Relaxed structures: In0.4375Al0.5625As0.25Sb0.75/Al0.75Ga0.25Sb on InP0.5625Sb0.4375(001)

Each layer is strained to the substrate's lattice, and an alloy is one quasirandom cell.

Bulk In0.4375Al0.5625As0.25Sb0.75, strained in its (001) plane (9 Al, 4 As, 7 In and 12 Sb atoms), relaxed in r2SCAN+rVV10:
32
Lattice="8.72 0 0 0 8.72 0 0 0 12.4573" pbc="T T T"
In 4.365 4.297 0.635
Al 4.268 0.054 0.725
In 0.002 4.405 0.731
In 0.1 8.673 0.818
As 2.319 8.647 2.275
Sb 6.429 8.652 2.305
Sb 2.211 4.437 2.382
Sb 6.517 4.438 2.417
In 2.224 2.061 3.841
Al 2.241 6.682 3.813
In 6.509 2.147 4.005
Al 6.498 6.585 3.965
Sb 0.05 6.663 5.387
Sb 4.316 6.563 5.497
Sb 0.067 2.073 5.582
Sb 4.296 2.177 5.687
In 0.087 4.408 7.101
Al 4.243 4.418 7.106
Al 0.108 8.679 7.136
Al 4.255 8.676 7.115
As 2.197 8.621 8.506
Sb 6.524 0 8.552
As 2.288 4.449 8.598
Sb 6.424 4.341 8.664
Al 2.225 6.559 9.91
In 2.277 2.148 10.013
Al 6.51 6.577 10.099
Al 6.393 2.115 10.189
Sb 0.059 6.562 11.45
Sb 8.661 2.156 11.578
Sb 4.309 6.651 11.563
As 4.387 2.046 11.667

Bulk Al0.75Ga0.25Sb, strained in its (001) plane (12 Al, 4 Ga and 16 Sb atoms), relaxed in r2SCAN+rVV10:
32
Lattice="8.72 0 0 0 8.72 0 0 0 12.2844" pbc="T T T"
Al 4.363 0.001 0.767
Al 8.717 0.002 0.764
Ga 4.363 4.357 0.764
Al 8.717 4.358 0.762
Sb 2.182 0.002 2.304
Sb 6.538 0 2.307
Sb 2.189 4.358 2.297
Sb 6.531 4.36 2.3
Al 2.186 2.182 3.843
Al 6.535 2.181 3.843
Al 2.185 6.539 3.843
Al 6.534 6.538 3.843
Sb 0 2.182 5.372
Sb 4.36 2.18 5.389
Sb 4.362 6.54 5.392
Sb 8.718 6.538 5.375
Ga 4.362 0.003 6.915
Al 8.719 0.003 6.912
Ga 4.362 4.357 6.915
Al 8.719 4.357 6.912
Sb 2.19 0 8.442
Sb 6.53 0.007 8.449
Sb 2.188 4.36 8.438
Sb 6.532 4.353 8.445
Al 2.187 2.183 9.975
Ga 6.532 2.183 9.977
Al 2.187 6.537 9.977
Al 6.532 6.537 9.98
Sb 4.367 2.187 11.516
Sb 8.713 2.18 11.502
Sb 0 6.54 11.51
Sb 4.36 6.533 11.524

A superlattice of the two layers (31 Al, 5 As, 5 Ga, 12 In and 43 Sb atoms), relaxed in r2SCAN:
96
Lattice="8.72 0 0 0 8.72 0 0 0 37.1142" pbc="T T T"
In 4.369 4.38 0.729
In 8.701 4.387 0.735
In 0.077 8.676 0.823
Al 4.254 8.673 0.808
As 2.281 8.609 2.309
Sb 6.432 8.637 2.346
Sb 2.175 4.452 2.411
Sb 6.536 4.437 2.467
In 2.222 2.056 3.839
Al 2.207 6.671 3.863
In 6.503 2.139 4.033
Al 6.514 6.581 4.005
Sb 0.04 6.663 5.441
Sb 4.313 6.558 5.504
Sb 0.07 2.067 5.59
Sb 4.285 2.175 5.693
In 0.084 4.395 7.116
Al 4.243 4.415 7.108
Al 4.253 8.674 7.113
Al 0.107 8.688 7.155
Sb 6.518 0.005 8.55
As 2.201 8.624 8.5
As 2.292 4.445 8.594
Sb 6.417 4.337 8.666
Al 2.229 6.561 9.888
In 2.281 2.145 10.001
Al 6.506 6.58 10.087
Al 6.39 2.113 10.182
Sb 0.066 6.566 11.414
Sb 4.303 6.661 11.542
Sb 8.666 2.156 11.554
As 4.384 2.04 11.651
In 4.357 4.298 13.047
In 0.023 4.412 13.147
Al 4.264 0.055 13.168
In 0.116 8.669 13.238
Sb 6.445 8.646 14.711
As 2.315 8.655 14.721
Sb 2.222 4.435 14.809
Sb 6.521 4.451 14.79
Al 2.246 6.676 16.237
In 2.217 2.071 16.29
In 6.541 2.165 16.36
Al 6.513 6.574 16.351
Sb 0.046 6.594 17.794
Sb 4.347 6.574 17.89
Sb 0.039 2.155 18.012
Sb 4.356 2.179 18.055
Al 0.037 4.425 19.385
Ga 4.341 4.415 19.45
Al 0.012 8.677 19.469
Al 4.367 8.693 19.501
Sb 6.555 4.397 20.924
Sb 2.18 4.398 20.979
Sb 2.183 8.7 21.01
Sb 6.555 8.701 21
Al 2.184 2.194 22.488
Al 6.547 2.205 22.466
Al 2.185 6.541 22.55
Al 6.545 6.529 22.522
Sb -0.001 2.191 24.01
Sb 4.37 2.19 24.014
Sb 4.373 6.537 24.058
Sb 8.715 6.538 24.054
Ga 4.369 0.014 25.55
Al 8.718 0.016 25.554
Al -0.001 4.352 25.558
Ga 4.367 4.351 25.557
Sb 2.192 0.005 27.072
Sb 6.533 0.012 27.082
Sb 6.533 4.35 27.076
Sb 2.19 4.358 27.065
Al 2.184 2.189 28.595
Ga 6.532 2.186 28.595
Al 2.186 6.532 28.597
Al 6.531 6.534 28.599
Sb 4.368 2.192 30.115
Sb 8.709 2.191 30.111
Sb 4.36 6.524 30.132
Sb 8.716 6.524 30.124
Al 4.358 0.006 31.627
Al 8.715 0.004 31.621
Ga 4.368 4.347 31.653
Al 8.702 4.349 31.676
Sb 2.176 0.012 33.143
Sb 6.535 0.01 33.143
Sb 2.198 4.341 33.173
Sb 6.51 4.342 33.22
Al 6.511 2.136 34.742
Al 2.193 2.164 34.712
Al 2.195 6.548 34.659
Al 6.509 6.574 34.686
Sb 0.002 6.556 36.133
Sb 0.005 2.15 36.211
Sb 4.34 6.636 36.218
Sb 4.336 2.065 36.293
